Relaxed crystal structures

K3Sc(PO4)2 (P-3), relaxed in r2SCAN+rVV10:
{"group": "P-3", "cell": {"a": 9.434, "c": 7.462}, "sites": [["K", "1a", 0, 0, 0], ["K", "2d", "1/3", "2/3", 0.0114], ["K", "6g", 0.0025, 0.3346, 0.262], ["Sc", "1b", 0, 0, 0.5], ["Sc", "2d", "1/3", "2/3", 0.5332], ["P", "6g", 0.0117, 0.6719, 0.2696], ["O", "6g", 0.0074, 0.1834, 0.6615], ["O", "6g", 0.0662, 0.7007, 0.0763], ["O", "6g", 0.1444, 0.6622, 0.3846], ["O", "6g", 0.1538, 0.4882, 0.7045]]}

K2Zr(PO4)2 (P-3m1), relaxed in r2SCAN+rVV10:
{"group": "P-3m1", "cell": {"a": 5.389, "c": 8.638}, "sites": [["Zr", "1a", 0, 0, 0], ["P", "2d", "1/3", "2/3", 0.2044], ["O", "2d", "1/3", "2/3", 0.378], ["O", "6i", 0.1788, 0.3576, 0.1409], ["K", "2d", "2/3", "1/3", 0.3275]]}

KBeP (P63/mmc), relaxed in r2SCAN+rVV10:
{"group": "P6_3/mmc", "cell": {"a": 3.733, "c": 10.221}, "sites": [["K", "2a", 0, 0, 0], ["Be", "2d", "1/3", "2/3", 0.75], ["P", "2c", "1/3", "2/3", 0.25]]}

KB3P4 (P-421m), relaxed in r2SCAN+rVV10:
{"group": "P-42_1m", "cell": {"a": 4.529, "c": 12.111}, "sites": [["B", "2c", 0, 0.5, -0.007], ["P", "4e", 0.2377, 0.7377, 0.0932], ["B", "4d", 0, 0, 0.1874], ["P", "4e", 0.1793, 0.6793, 0.7212], ["K", "2c", 0, 0.5, 0.4632]]}

K2MgB3P5 (P21), relaxed in r2SCAN+rVV10:
{"group": "P2_1", "cell": {"a": 4.513, "b": 4.513, "c": 19.749, "beta": 85.82}, "sites": [["B", "2a", 0.7509, 0.5003, -0.0042], ["P", "2a", 0.9699, 0.7383, 0.0572], ["P", "2a", 0.4938, 0.2623, 0.0576], ["B", "2a", 0.7142, 0, 0.1155], ["B", "2a", 0.2129, 0.501, 0.1155], ["P", "2a", 0.3781, 0.8188, 0.1718], ["P", "2a", 0.014, 0.1828, 0.1718], ["K", "2a", 0.8436, 0.6799, 0.2709], ["K", "2a", 0.2992, 0.1633, 0.3574], ["P", "2a", 0.7714, 0.6599, 0.432], ["Mg", "2a", 0.2497, 0.6602, 0.5]]}

K3BP2 (I4/mmm), relaxed in r2SCAN+rVV10:
{"group": "I4/mmm", "cell": {"a": 4.47, "c": 15.989}, "sites": [["B", "2a", 0, 0, 0], ["K", "2b", 0, 0, 0.5], ["P", "4e", 0, 0, 0.1113], ["K", "4e", 0, 0, 0.3126]]}

K3Mg2B11P14 (P21), relaxed in r2SCAN+rVV10:
{"group": "P2_1", "cell": {"a": 4.52, "b": 4.52, "c": 45.254, "beta": 88.2}, "sites": [["B", "2a", 0.75, 0.5005, 0], ["P", "2a", 0.9921, 0.7503, 0.0251], ["P", "2a", 0.4922, 0.2505, 0.0251], ["B", "2a", 0.7343, 0.0004, 0.0501], ["B", "2a", 0.2343, 0.5005, 0.0501], ["P", "2a", 0.4763, 0.7506, 0.0752], ["P", "2a", 0.9766, 0.2503, 0.0752], ["B", "2a", 0.7186, 0.5004, 0.1002], ["B", "2a", 0.2186, 0.0004, 0.1003], ["P", "2a", 0.9599, 0.7496, 0.1253], ["P", "2a", 0.4616, 0.2512, 0.1253], ["B", "2a", 0.7029, 0.0003, 0.1504], ["B", "2a", 0.2028, 0.5005, 0.1504], ["P", "2a", 0.443, 0.7524, 0.1755], ["P", "2a", 0.9471, 0.2484, 0.1755], ["B", "2a", 0.6872, 0.5002, 0.1996], ["B", "2a", 0.1871, 0.0006, 0.2014], ["P", "2a", 0.9192, 0.7402, 0.2255], ["P", "2a", 0.4396, 0.2607, 0.2256], ["B", "2a", 0.6722, 0, 0.2508], ["B", "2a", 0.171, 0.5012, 0.2508], ["P", "2a", 0.3469, 0.8183, 0.2754], ["P", "2a", 0.9818, 0.1834, 0.2754], ["K", "2a", 0.8304, 0.6803, 0.3185], ["K", "2a", 0.3013, 0.1626, 0.3562], ["P", "2a", 0.7868, 0.6582, 0.3886], ["Mg", "2a", 0.2775, 0.6587, 0.4183], ["Mg", "2a", 0.778, 0.1583, 0.4183], ["P", "2a", 0.2682, 0.1584, 0.4483], ["K", "2a", 0.7582, 0.6581, 0.4772]]}

K2MgB7P9 (P1), relaxed in r2SCAN+rVV10:
{"group": "P1", "cell": {"a": 6.401, "b": 6.401, "c": 29.05, "alpha": 86.84, "beta": 86.84, "gamma": 90}, "sites": [["B", "1a", 0, 0, 0], ["B", "1a", 0.4999, -0.0002, 0.0007], ["B", "1a", 0.0002, 0.5002, -0.0007], ["B", "1a", 0.5, 0.5, 0], ["P", "1a", 0.2395, 0.9901, 0.0397], ["P", "1a", 0.7407, 0.9901, 0.0397], ["P", "1a", 0.2398, 0.4904, 0.0386], ["P", "1a", 0.741, 0.4904, 0.0386], ["B", "1a", 0.2299, 0.2339, 0.0782], ["B", "1a", 0.731, 0.234, 0.0783], ["B", "1a", 0.2299, 0.727, 0.0782], ["B", "1a", 0.731, 0.7269, 0.0783], ["P", "1a", 0.9708, 0.2248, 0.1175], ["P", "1a", 0.4705, 0.2248, 0.1173], ["P", "1a", 0.9708, 0.7165, 0.1175], ["P", "1a", 0.4705, 0.7165, 0.1173], ["B", "1a", 0.9616, 0.9614, 0.1541], ["B", "1a", 0.4614, 0.9615, 0.154], ["B", "1a", 0.9608, 0.4602, 0.159], ["B", "1a", 0.4598, 0.4602, 0.1589], ["P", "1a", 0.2021, 0.9519, 0.192], ["P", "1a", 0.7019, 0.952, 0.1918], ["P", "1a", 0.2002, 0.4501, 0.1995], ["P", "1a", 0.7002, 0.4502, 0.1989], ["B", "1a", 0.1914, 0.1751, 0.2349], ["B", "1a", 0.6913, 0.1757, 0.2345], ["B", "1a", 0.1914, 0.7073, 0.2349], ["B", "1a", 0.6913, 0.7069, 0.2345], ["P", "1a", 0.9305, 0.1135, 0.2732], ["P", "1a", 0.4328, 0.1135, 0.2733], ["P", "1a", 0.9305, 0.7498, 0.2732], ["P", "1a", 0.4328, 0.7498, 0.2733], ["K", "1a", 0.162, 0.9121, 0.3512], ["K", "1a", 0.667, 0.4168, 0.3328], ["K", "1a", 0.65, 0.9004, 0.4004], ["K", "1a", 0.1491, 0.3989, 0.4057], ["P", "1a", 0.1366, 0.8868, 0.456], ["P", "1a", 0.6376, 0.3878, 0.4518], ["Mg", "1a", 0.873, 0.1249, 0.5], ["Mg", "1a", 0.3781, 0.1249, 0.5], ["Mg", "1a", 0.8731, 0.6266, 0.5], ["Mg", "1a", 0.378, 0.6266, 0.5], ["P", "1a", 0.1146, 0.3649, 0.5436], ["P", "1a", 0.6134, 0.8636, 0.5485], ["K", "1a", 0.1012, 0.8512, 0.597], ["K", "1a", 0.6012, 0.3517, 0.5966], ["K", "1a", 0.0879, 0.3379, 0.6486], ["K", "1a", 0.5833, 0.8336, 0.6673], ["P", "1a", 0.2503, 0.0676, 0.7268], ["P", "1a", 0.8865, 0.0676, 0.7268], ["P", "1a", 0.2503, 0.5694, 0.7267], ["P", "1a", 0.8865, 0.5694, 0.7267], ["B", "1a", 0.2927, 0.309, 0.7651], ["B", "1a", 0.8249, 0.309, 0.7651], ["B", "1a", 0.2931, 0.8087, 0.7654], ["B", "1a", 0.8244, 0.8087, 0.7654], ["P", "1a", 0.0481, 0.2982, 0.808], ["P", "1a", 0.048, 0.798, 0.8082], ["P", "1a", 0.5499, 0.3001, 0.8005], ["P", "1a", 0.5498, 0.7998, 0.8011], ["B", "1a", 0.0386, 0.0387, 0.8459], ["B", "1a", 0.0386, 0.5385, 0.846], ["B", "1a", 0.5398, 0.0403, 0.841], ["B", "1a", 0.5398, 0.5393, 0.8411], ["P", "1a", 0.2836, 0.0296, 0.8825], ["P", "1a", 0.7753, 0.0296, 0.8825], ["P", "1a", 0.2835, 0.5293, 0.8827], ["P", "1a", 0.7752, 0.5293, 0.8827], ["B", "1a", 0.2731, 0.2691, 0.9218], ["B", "1a", 0.7661, 0.2691, 0.9218], ["B", "1a", 0.2732, 0.7702, 0.9217], ["B", "1a", 0.766, 0.7702, 0.9217], ["P", "1a", 0.0099, 0.2594, 0.9603], ["P", "1a", 0.5097, 0.2591, 0.9614], ["P", "1a", 0.01, 0.7606, 0.9603], ["P", "1a", 0.5097, 0.7603, 0.9614]]}

KBeP (C2/m), relaxed in r2SCAN+rVV10:
{"group": "C2/m", "cell": {"a": 12.635, "b": 3.705, "c": 5.903, "beta": 104.91}, "sites": [["K", "4i", 0.0883, 0, 0.3107], ["Be", "4i", 0.2153, 0, 0.9128], ["P", "4i", 0.3595, 0, 0.2006]]}

K2Be5P4 (Cm), relaxed in r2SCAN:
{"group": "Cm", "cell": {"a": 15.481, "b": 3.658, "c": 8.226, "beta": 73.69}, "sites": [["P", "2a", 0, 0, 0], ["Be", "2a", 0.0564, 0.5, 0.0411], ["Be", "2a", 0.0428, 0, 0.226], ["P", "2a", 0.1525, 0.5, 0.1789], ["Be", "2a", 0.1847, 0, 0.2811], ["P", "2a", 0.2608, 0, 0.4551], ["Be", "2a", 0.3232, 0.5, 0.4603], ["Be", "2a", 0.4016, 0, 0.4449], ["P", "2a", 0.4566, 0.5, 0.4913], ["K", "2a", 0.5876, 0, 0.6454], ["K", "2a", 0.342, 0, -0.08]]}

KNaBe2P2 (P21/m), relaxed in r2SCAN:
{"group": "P2_1/m", "cell": {"a": 5.396, "b": 3.718, "c": 13.087, "beta": 78.95}, "sites": [["Na", "2e", 0.7317, 0.75, 0.0941], ["P", "2e", 0.1489, 0.25, 0.1301], ["Be", "2e", 0.1921, 0.75, 0.201], ["Be", "2e", 0.3195, 0.25, 0.2644], ["P", "2e", 0.3547, 0.75, 0.3382], ["K", "2e", 0.7903, 0.25, 0.4005]]}

KLi2Be3P3 (P63/mmc), relaxed in r2SCAN+rVV10:
{"group": "P6_3/mmc", "cell": {"a": 3.659, "c": 24.78}, "sites": [["K", "2a", 0, 0, 0], ["Li", "4e", 0, 0, 0.1757], ["P", "4f", "1/3", "2/3", 0.103], ["Be", "4f", "2/3", "1/3", 0.1066], ["P", "2d", "1/3", "2/3", 0.75], ["Be", "2c", "1/3", "2/3", 0.25]]}

KLi2Be3P3 (P-31m), relaxed in r2SCAN+rVV10:
{"group": "P-31m", "cell": {"a": 6.345, "c": 16.738}, "sites": [["K", "1a", 0, 0, 0], ["K", "1b", 0, 0, 0.5], ["K", "2c", "1/3", "2/3", 0], ["Li", "2d", "1/3", "2/3", 0.5], ["Li", "2e", 0, 0, 0.2601], ["Li", "4h", "1/3", "2/3", 0.2607], ["Be", "6k", 0.3335, 0, 0.1577], ["Be", "6k", 0.3339, 0, 0.634], ["P", "6k", 0.333, 0, 0.8476], ["P", "6k", 0.3375, 0, 0.3694]]}

KLi2Be3P3 (P21/m), relaxed in r2SCAN:
{"group": "P2_1/m", "cell": {"a": 6.271, "b": 3.677, "c": 13.825, "beta": 98.17}, "sites": [["Li", "2e", 0.2505, 0.25, 0.9984], ["P", "2e", 0.6223, 0.25, 0.1386], ["Be", "2e", 0.9543, 0.25, 0.136], ["P", "2e", 0.1225, 0.75, 0.1345], ["Be", "2e", 0.4574, 0.75, 0.1317], ["Li", "2e", 0.3239, 0.25, 0.2497], ["K", "2e", 0.8669, 0.75, 0.3488], ["P", "2e", 0.2886, 0.25, 0.424], ["Be", "2e", 0.4196, 0.75, 0.4733]]}

KLi2Be3P3 (P21/m), relaxed in r2SCAN+rVV10:
{"group": "P2_1/m", "cell": {"a": 6.266, "b": 3.673, "c": 13.683, "beta": 98.31}, "sites": [["Li", "2e", 0.2503, 0.25, 0.9984], ["P", "2e", 0.6231, 0.25, 0.1391], ["Be", "2e", 0.955, 0.25, 0.1361], ["P", "2e", 0.1232, 0.75, 0.1346], ["Be", "2e", 0.458, 0.75, 0.1319], ["Li", "2e", 0.3249, 0.25, 0.2506], ["K", "2e", 0.8663, 0.75, 0.3483], ["P", "2e", 0.2845, 0.25, 0.4253], ["Be", "2e", 0.4187, 0.75, 0.4735]]}

KLi2Be3P3 (P63/mmc), relaxed in r2SCAN:
{"group": "P6_3/mmc", "cell": {"a": 3.674, "c": 26.942}, "sites": [["K", "2a", 0, 0, 0], ["Li", "4e", 0, 0, 0.1617], ["P", "4f", "1/3", "2/3", 0.0962], ["Be", "4f", "2/3", "1/3", 0.0977], ["P", "2b", 0, 0, 0.25], ["Be", "2c", "1/3", "2/3", 0.25]]}

KLi2Be3P3 (C2/m), relaxed in r2SCAN:
{"group": "C2/m", "cell": {"a": 31.485, "b": 3.661, "c": 21.895, "beta": 90.85}, "sites": [["Li", "2b", 0, 0.5, 0], ["P", "4i", 0.0612, 0, 0.0042], ["Be", "4i", 0.5941, 0, 0.0038], ["Be", "4i", 0.1295, 0, 0.9986], ["P", "4i", 0.6618, 0, 0.9974], ["K", "4i", 0.5707, 0, 0.1411], ["K", "4i", 0.4153, 0, 0.1356], ["K", "4i", 0.1878, 0, 0.1245], ["K", "4i", 0.801, 0, 0.1195], ["P", "4i", 0.0634, 0, 0.2588], ["P", "4i", 0.2638, 0, 0.2336], ["P", "4i", 0.4644, 0, 0.2585], ["P", "4i", 0.6627, 0, 0.241], ["P", "4i", 0.865, 0, 0.2395], ["Be", "4i", 0.1294, 0, 0.2498], ["Be", "4i", 0.3315, 0, 0.2404], ["Be", "4i", 0.5302, 0, 0.2645], ["Be", "4i", 0.7301, 0, 0.2393], ["Be", "4i", 0.9319, 0, 0.2557], ["Li", "4i", -0.0035, 0, 0.337], ["Li", "4i", 0.1985, 0, 0.3262], ["Li", "4i", 0.3978, 0, 0.3312], ["Li", "4i", 0.5998, 0, 0.3329], ["Li", "4i", 0.7994, 0, 0.3242], ["Be", "4i", 0.0662, 0, 0.4163], ["Be", "4i", 0.2661, 0, 0.412], ["Be", "4i", 0.4657, 0, 0.4176], ["Be", "4i", 0.6666, 0, 0.415], ["Be", "4i", 0.8657, 0, 0.4149], ["P", "4i", 0.1336, 0, 0.4165], ["P", "4i", 0.3325, 0, 0.412], ["P", "4i", 0.5328, 0, 0.4186], ["P", "4i", 0.7332, 0, 0.4119], ["P", "4i", 0.9321, 0, 0.4176], ["Li", "2c", 0, 0, 0.5], ["Li", "4i", 0.2005, 0, 0.5007], ["Li", "4i", 0.3997, 0, 0.4997]]}

K3Li7Be10P10 (Pm), relaxed in r2SCAN+rVV10:
{"group": "Pm", "cell": {"a": 6.237, "b": 3.655, "c": 44.247, "beta": 88.49}, "sites": [["Be", "1b", 0.061, 0.5, 0.0098], ["P", "1a", 0.1463, 0, 0.029], ["K", "1b", 0.5876, 0.5, 0.0434], ["K", "1b", 0.1208, 0.5, 0.0916], ["P", "1a", 0.5492, 0, 0.1067], ["Be", "1b", 0.6415, 0.5, 0.1249], ["Be", "1a", 0.7761, 0, 0.1424], ["P", "1b", 0.8798, 0.5, 0.1595], ["K", "1a", 0.2889, 0, 0.1813], ["Li", "1b", 0.788, 0.5, 0.2129], ["P", "1b", 0.4488, 0.5, 0.2467], ["Be", "1b", 0.1164, 0.5, 0.2474], ["P", "1a", 0.9479, 0, 0.2479], ["Be", "1a", 0.6115, 0, 0.2489], ["Li", "1a", 0.2708, 0, 0.2887], ["Li", "1b", 0.7709, 0.5, 0.2893], ["P", "1a", 0.5932, 0, 0.331], ["Be", "1a", 0.9279, 0, 0.331], ["Be", "1b", 0.4277, 0.5, 0.3311], ["P", "1b", 0.0935, 0.5, 0.3309], ["Li", "1a", 0.255, 0, 0.3726], ["Li", "1b", 0.7549, 0.5, 0.3726], ["Be", "1a", 0.5821, 0, 0.4142], ["P", "1a", 0.9166, 0, 0.4142], ["P", "1b", 0.4166, 0.5, 0.4142], ["Be", "1b", 0.0821, 0.5, 0.4142], ["Li", "1a", 0.24, 0, 0.4559], ["Li", "1b", 0.7399, 0.5, 0.4559], ["P", "1a", 0.5632, 0, 0.4977], ["Be", "1a", 0.8983, 0, 0.4972], ["Be", "1b", 0.3983, 0.5, 0.4972], ["P", "1b", 0.0632, 0.5, 0.4978], ["Li", "1a", 0.2407, 0, 0.5424], ["Li", "1b", 0.7406, 0.5, 0.5424], ["P", "1a", 0.576, 0, 0.5869], ["Be", "1a", 0.9099, 0, 0.5875], ["Be", "1b", 0.4099, 0.5, 0.5875], ["P", "1b", 0.076, 0.5, 0.5869], ["Li", "1a", 0.2384, 0, 0.6287], ["Li", "1b", 0.7383, 0.5, 0.6287], ["Be", "1a", 0.5661, 0, 0.6703], ["P", "1a", 0.9004, 0, 0.6704], ["P", "1b", 0.4007, 0.5, 0.6703], ["Be", "1b", 0.066, 0.5, 0.6703], ["Li", "1a", 0.223, 0, 0.712], ["Li", "1b", 0.7231, 0.5, 0.7125], ["P", "1a", 0.5451, 0, 0.7545], ["Be", "1a", 0.8776, 0, 0.7538], ["P", "1b", 0.0461, 0.5, 0.7533], ["Be", "1b", 0.3825, 0.5, 0.7522], ["Li", "1a", 0.2059, 0, 0.7883], ["K", "1b", 0.705, 0.5, 0.8199], ["P", "1a", 0.1141, 0, 0.8417], ["Be", "1b", 0.2179, 0.5, 0.8588], ["Be", "1a", 0.3525, 0, 0.8763], ["P", "1b", 0.4448, 0.5, 0.8945], ["K", "1a", 0.8732, 0, 0.9096], ["K", "1a", 0.4064, 0, 0.9578], ["P", "1b", 0.8477, 0.5, 0.9722], ["Be", "1a", 0.933, 0, 0.9914]]}
